Relaxed structures: Fm-3m Ni(100) on I-42m Cu2ZnGeS4(001)

5 cells of Ni(100) on 1 of Cu2ZnGeS4(001), with [031] along [100]; the film is strained by −4.1% and −4.1% in the plane and +4.5% along its normal. The learned potential PET-MAD placed the film on the substrate, for up to three pairs of terminations. DFT then relaxed up to 6 Å on each side of the interface, with the rest of the substrate held and the rest of the film rigid, and the same atoms of each slab alone.

The interface (Cu10Ge5Ni35S20Zn5), relaxed in r2SCAN+rVV10:
75
Lattice="5.2623 0 0 0 5.2623 0 0 0 50.4" pbc="T T F"
Cu 2.623 0.004 6.713
S 1.218 1.538 6.971
S 4.032 3.737 6.97
Zn 5.259 0.003 8.303
Ge 2.628 2.635 8.348
S 3.899 1.348 9.701
S 1.359 3.926 9.701
Cu 2.632 0.003 11.004
Cu 0.004 2.632 10.978
S 1.276 1.276 12.298
S 3.986 3.986 12.298
Ge 0 0 13.643
Zn 2.631 2.631 13.643
S 3.986 1.276 14.989
S 1.276 3.986 14.989
Cu 2.631 0 16.288
Cu 0 2.631 16.288
S 1.355 1.355 17.588
S 3.907 3.907 17.588
Zn 0 0 18.933
Ge 2.631 2.631 18.933
S 3.907 1.355 20.279
S 1.355 3.907 20.279
Cu 2.631 0 21.578
Cu 0 2.631 21.578
S 1.276 1.276 22.878
S 3.986 3.986 22.878
Ge 0 0 24.224
Zn 2.631 2.631 24.224
S 3.986 1.276 25.569
S 1.276 3.986 25.569
Cu 0.063 2.562 26.82
Cu 2.623 0.013 26.9
S 3.969 3.859 28.062
S 1.345 1.372 28.226
Zn 5.062 0.116 29.413
Ge 2.444 2.972 29.532
S 3.468 1.245 30.808
Cu 1.95 4.788 30.971
S 5.169 3.803 31.467
Ni 4.596 2.07 32.682
Ni 2.484 1.068 32.839
Ni 0.422 0.049 32.911
Ni 1.464 3.156 32.884
Ni 3.545 4.227 32.886
Ni 0.921 1.584 34.647
Ni 3.018 2.635 34.642
Ni 4.088 0.556 34.652
Ni 5.123 3.675 34.663
Ni 1.992 4.75 34.668
Ni 0.393 0.013 36.456
Ni 2.505 1.064 36.453
Ni 4.61 2.114 36.458
Ni 1.447 3.171 36.46
Ni 3.554 4.215 36.452
Ni 4.08 0.537 38.265
Ni 0.923 1.589 38.265
Ni 3.028 2.642 38.265
Ni 5.133 3.694 38.265
Ni 1.976 4.747 38.265
Ni 0.397 0.01 40.077
Ni 2.502 1.063 40.077
Ni 4.607 2.115 40.077
Ni 1.449 3.168 40.077
Ni 3.554 4.22 40.077
Ni 4.08 0.537 41.889
Ni 0.923 1.589 41.889
Ni 3.028 2.642 41.889
Ni 5.133 3.694 41.889
Ni 1.976 4.747 41.889
Ni 0.397 0.01 43.701
Ni 2.502 1.063 43.701
Ni 4.607 2.115 43.701
Ni 1.449 3.168 43.701
Ni 3.554 4.22 43.701

The strained slab of Fm-3m Ni(100) alone (Ni35), relaxed in r2SCAN+rVV10:
35
Lattice="5.2623 0 0 0 5.2623 0 0 0 24" pbc="T T F"
Ni 0.396 0.012 6.605
Ni 2.501 1.065 6.605
Ni 4.605 2.117 6.605
Ni 1.448 3.17 6.605
Ni 3.553 4.222 6.605
Ni 4.079 0.538 8.368
Ni 0.922 1.591 8.368
Ni 3.027 2.643 8.368
Ni 5.132 3.696 8.368
Ni 1.974 4.748 8.368
Ni 0.396 0.012 10.188
Ni 2.501 1.065 10.188
Ni 4.605 2.117 10.188
Ni 1.448 3.17 10.188
Ni 3.553 4.222 10.188
Ni 4.079 0.538 12
Ni 0.922 1.591 12
Ni 3.027 2.643 12
Ni 5.132 3.696 12
Ni 1.974 4.748 12
Ni 0.396 0.012 13.812
Ni 2.501 1.065 13.812
Ni 4.605 2.117 13.812
Ni 1.448 3.17 13.812
Ni 3.553 4.222 13.812
Ni 4.079 0.538 15.624
Ni 0.922 1.591 15.624
Ni 3.027 2.643 15.624
Ni 5.132 3.696 15.624
Ni 1.974 4.748 15.624
Ni 0.396 0.012 17.436
Ni 2.501 1.065 17.436
Ni 4.605 2.117 17.436
Ni 1.448 3.17 17.436
Ni 3.553 4.222 17.436
